Relaxed point defects in Ra2CuScO4 (P4/mmm)

Each is one defect in a periodic cell, named by the atoms that it adds and removes. Nearby atoms may have rearranged, and its site needn't be the most stable one. Unless it was free, the lattice is the bulk crystal's, which may come from another functional.

O in place of one Ra atom (Cu8O33Ra15Sc8, charge -4), loosely relaxed in r2SCAN:
64
Lattice="0 8.4028 -7.9799 8.4028 0 -7.9799 -8.4028 0 -7.9799" pbc="T T T"
Sc 2.03 6.325 -20.034
O -0.039 6.194 -19.869
O -2.184 8.402 -19.92
O 2.13 8.401 -19.879
Ra -0.039 8.4 -18.183
Ra -0.018 4.207 -18.004
O -2.143 6.306 -17.721
O 2.064 6.314 -17.705
O -6.036 8.401 -16.069
Cu -2.175 2.137 -15.918
Cu 2.09 2.087 -15.931
Cu -6.308 6.313 -15.931
Cu -2.115 6.304 -15.932
Cu 2.058 6.333 -15.916
Cu 6.226 6.267 -15.919
O -2.265 2.223 -14.137
O 2.157 2.306 -14.091
O -6.241 6.087 -14.093
O 6.143 6.174 -14.137
O -2.115 6.286 -14.139
O 2.061 6.335 -14.12
Ra -0.015 4.146 -13.869
Ra 4.153 4.182 -13.853
Ra -4.247 4.215 -13.847
Ra 4.197 8.401 -13.811
Sc 2.03 2.075 -12.051
Sc -2.11 2.073 -12.022
O -0.039 6.281 -11.953
Sc 6.292 6.327 -12.018
Sc -6.347 2.115 -11.897
O -4.242 2.112 -11.936
O 4.167 2.119 -11.912
Sc 6.269 2.08 -11.936
O -0.041 2.205 -11.887
O -6.334 4.203 -11.947
O -2.145 4.208 -11.925
O 2.068 4.196 -11.948
O 6.256 4.193 -11.927
O -4.236 6.281 -11.911
Sc -2.135 6.32 -11.936
Sc 2.056 6.285 -11.896
O 4.161 6.288 -11.939
O -2.12 8.402 -11.927
O 2.051 8.401 -11.887
Ra 4.16 0 -10.087
Ra -4.266 4.189 -10.052
Ra 4.134 4.207 -10.053
Ra -4.257 0.004 -9.984
Ra -0.018 4.193 -10.021
O -6.398 2.274 -9.808
O 2.012 6.132 -9.809
Ra 0.146 8.397 -9.784
O -2.142 2.101 -9.741
O 2.062 2.093 -9.725
O 6.291 2.093 -9.731
O -2.117 6.32 -9.731
Cu -2.117 2.095 -7.952
Cu 2.059 2.068 -7.935
O -2.116 2.099 -6.159
O 2.067 2.058 -6.14
Ra -4.455 0.004 -6.001
Ra -0.019 4.258 -5.889
Ra -0.054 -0.001 -5.801
O -0.039 2.121 -3.979

O in place of one Ra atom (Cu8O33Ra15Sc8, charge -3, atomic moments summing to 0.9 μB), relaxed in r2SCAN:
64
Lattice="0 8.4028 -7.9799 8.4028 0 -7.9799 -8.4028 0 -7.9799" pbc="T T T"
Sc 2.031 6.325 -20.022
O -0.036 6.194 -19.872
O 2.147 8.401 -19.884
Ra -0.04 8.402 -18.19
Ra -0.034 4.216 -18.016
O -2.144 6.307 -17.714
O 2.063 6.303 -17.708
O -6.128 8.4 -16.049
Cu -2.126 6.308 -15.924
Cu 2.058 6.326 -15.92
Cu 6.221 6.266 -15.921
Cu -6.301 6.434 -15.924
O -2.266 2.23 -14.139
O 2.174 2.295 -14.116
O -6.224 6.097 -14.12
O 6.142 6.169 -14.137
O -2.12 6.295 -14.128
O 2.058 6.33 -14.124
Ra 4.163 4.188 -13.854
Ra -4.24 4.211 -13.849
Ra -0.025 4.155 -13.847
Ra -0.046 8.402 -13.795
Ra 4.202 8.399 -13.833
Sc -2.105 2.068 -12.034
Sc 2.031 2.076 -12.04
Sc 6.296 6.332 -12.031
O -2.196 0 -11.937
Sc -6.342 2.113 -11.912
O -4.241 2.112 -11.935
O 4.167 2.113 -11.916
Sc 6.269 2.085 -11.928
O -0.038 2.206 -11.892
O -6.33 4.202 -11.944
O -2.146 4.207 -11.927
O 2.073 4.198 -11.945
O 6.257 4.194 -11.93
O -4.236 6.287 -11.914
Sc -2.136 6.316 -11.929
O -0.036 6.286 -11.947
Sc 2.061 6.288 -11.912
O 4.163 6.29 -11.937
O 2.06 8.401 -11.896
Ra 4.151 -0.001 -10.057
Ra 4.153 4.205 -10.051
Ra -4.242 0.002 -10.007
Ra -4.25 4.194 -10.048
Ra -0.034 4.184 -10.037
Ra 0.072 8.398 -9.869
O -6.382 2.256 -9.773
O 2.026 6.149 -9.775
O -2.142 2.097 -9.735
O 2.061 2.102 -9.727
O 6.287 2.088 -9.735
O -2.12 6.323 -9.734
Cu -6.307 1.966 -7.943
Cu -2.124 2.09 -7.946
Cu 2.057 2.075 -7.938
Cu 6.222 2.136 -7.942
O -2.119 2.092 -6.149
O 2.063 2.066 -6.143
Ra -4.375 0.003 -5.941
Ra -0.03 4.247 -5.87
O -0.036 2.115 -3.969
O -2.128 -0.001 -3.948
